Relaxed surfaces of Pd3Au3Al2Ga2Zn2 (P-3m1)

Miller indices refer to the conventional cell with roughly a = 4.4 Å, c = 10.8 Å. A slab's termination, or an adsorbate's site, needn't be the most stable one. Unless it was free, the lattice is the bulk crystal's, which may come from another functional.

A (11-20) slab with H added as an adsorbate (8 Al, 12 Au, 8 Ga, 1 H, 12 Pd and 8 Zn atoms), relaxed in RPBE with the first 24 atoms held:
49
Lattice="7.7686 0 0 0 11.0292 0 0 0 21.0078" pbc="T T F"
Ga 5.274 4.461 5.621
Au 0 5.515 5.608
Ga 2.495 6.568 5.621
Au 5.197 1.702 5.693
Au 2.572 9.327 5.693
Zn 7.763 2.774 5.821
Zn 0.006 8.255 5.821
Al 2.65 0.912 5.939
Al 5.118 10.118 5.939
Pd 2.65 3.542 5.99
Pd 5.119 7.487 5.99
Pd 0 0 6.107
Ga 1.223 4.633 7.929
Au 3.884 5.515 7.889
Ga 6.546 6.396 7.929
Al 6.422 1.062 8.024
Zn 4.07 2.708 8.021
Zn 3.699 8.321 8.021
Al 1.347 9.967 8.024
Au 1.36 1.756 8.126
Au 6.409 9.273 8.126
Pd 3.884 0 8.443
Pd 6.513 3.736 8.515
Pd 1.255 7.293 8.515
Pd 2.651 3.737 9.994
Pd 5.126 7.273 9.977
Pd 7.764 11.018 10.094
Au 5.264 1.752 10.374
Au 2.495 9.29 10.381
Al 5.202 9.961 10.448
Al 2.523 1.074 10.477
Zn 0.201 2.727 10.484
Zn 7.577 8.301 10.49
Ga 5.139 4.624 10.596
Ga 2.653 6.375 10.602
Au 0.034 5.542 10.743
Pd 3.853 0.018 12.359
Pd 6.566 3.492 12.548
Zn 3.896 8.144 12.549
Al 6.512 0.886 12.588
Pd 1.183 7.495 12.642
Al 1.209 10.075 12.609
Zn 3.893 2.708 12.713
Au 6.338 9.318 12.764
Au 1.284 1.619 12.854
Ga 1.427 4.336 12.894
Au 3.875 5.403 12.919
Ga 6.316 6.544 12.895
H 1.549 8.697 13.813

A (11-20) slab with CO added as an adsorbate (8 Al, 12 Au, 1 C, 8 Ga, 1 O, 12 Pd and 8 Zn atoms), relaxed in RPBE with the first 24 atoms held:
50
Lattice="7.7686 0 0 0 11.0292 0 0 0 21.0078" pbc="T T F"
Ga 5.274 4.461 5.621
Au 0 5.515 5.608
Ga 2.495 6.568 5.621
Au 5.197 1.702 5.693
Au 2.572 9.327 5.693
Zn 7.763 2.774 5.821
Zn 0.006 8.255 5.821
Al 2.65 0.912 5.939
Al 5.118 10.118 5.939
Pd 2.65 3.542 5.99
Pd 5.119 7.487 5.99
Pd 0 0 6.107
Ga 1.223 4.633 7.929
Au 3.884 5.515 7.889
Ga 6.546 6.396 7.929
Al 6.422 1.062 8.024
Zn 4.07 2.708 8.021
Zn 3.699 8.321 8.021
Al 1.347 9.967 8.024
Au 1.36 1.756 8.126
Au 6.409 9.273 8.126
Pd 3.884 0 8.443
Pd 6.513 3.736 8.515
Pd 1.255 7.293 8.515
Pd 2.618 3.727 9.974
Pd 5.13 7.281 9.982
Pd 0.006 11.023 10.053
Au 5.282 1.8 10.429
Au 2.52 9.266 10.372
Al 2.55 1.04 10.465
Zn 7.574 8.291 10.475
Al 5.241 9.947 10.468
Zn 0.167 2.716 10.554
Ga 5.088 4.645 10.615
Ga 2.608 6.389 10.552
Au 7.702 5.432 10.802
Pd 3.951 11.028 12.379
Al 6.643 0.81 12.492
Pd 1.197 7.498 12.537
Zn 3.848 2.858 12.55
Al 1.27 10.07 12.599
Au 1.422 1.623 12.827
Ga 6.255 6.654 12.8
Zn 3.825 8.348 12.769
Au 6.471 9.309 12.849
Pd 6.63 3.356 12.902
Ga 1.453 4.392 12.874
Au 3.782 5.649 12.886
C 6.255 3.449 14.82
O 6.11 3.407 15.963

A (11-20) slab (8 Al, 12 Au, 8 Ga, 12 Pd and 8 Zn atoms), relaxed in RPBE with the first 24 atoms held:
48
Lattice="7.7686 0 0 0 11.0292 0 0 0 21.0078" pbc="T T F"
Ga 5.274 4.461 5.621
Au 0 5.515 5.608
Ga 2.495 6.568 5.621
Au 5.197 1.702 5.693
Au 2.572 9.327 5.693
Zn 7.763 2.774 5.821
Zn 0.006 8.255 5.821
Al 2.65 0.912 5.939
Al 5.118 10.118 5.939
Pd 2.65 3.542 5.99
Pd 5.119 7.487 5.99
Pd 0 0 6.107
Ga 1.223 4.633 7.929
Au 3.884 5.515 7.889
Ga 6.546 6.396 7.929
Al 6.422 1.062 8.024
Zn 4.07 2.708 8.021
Zn 3.699 8.321 8.021
Al 1.347 9.967 8.024
Au 1.36 1.756 8.126
Au 6.409 9.273 8.126
Pd 3.884 0 8.443
Pd 6.513 3.736 8.515
Pd 1.255 7.293 8.515
Pd 2.646 3.73 9.998
Pd 5.129 7.295 9.997
Pd 0 0.001 10.07
Au 5.246 1.761 10.383
Au 2.521 9.274 10.376
Al 2.536 1.057 10.482
Zn 0.196 2.714 10.482
Zn 7.573 8.315 10.478
Al 5.232 9.977 10.484
Ga 5.11 4.643 10.594
Au 0.002 5.512 10.637
Ga 2.663 6.387 10.597
Pd 3.874 0.003 12.401
Pd 6.557 3.526 12.527
Pd 1.221 7.509 12.517
Al 6.538 0.914 12.57
Al 1.226 10.121 12.566
Zn 3.886 2.78 12.667
Zn 3.887 8.245 12.658
Au 1.319 1.699 12.817
Au 6.446 9.334 12.81
Ga 1.407 4.446 12.877
Au 3.881 5.511 12.93
Ga 6.354 6.59 12.858
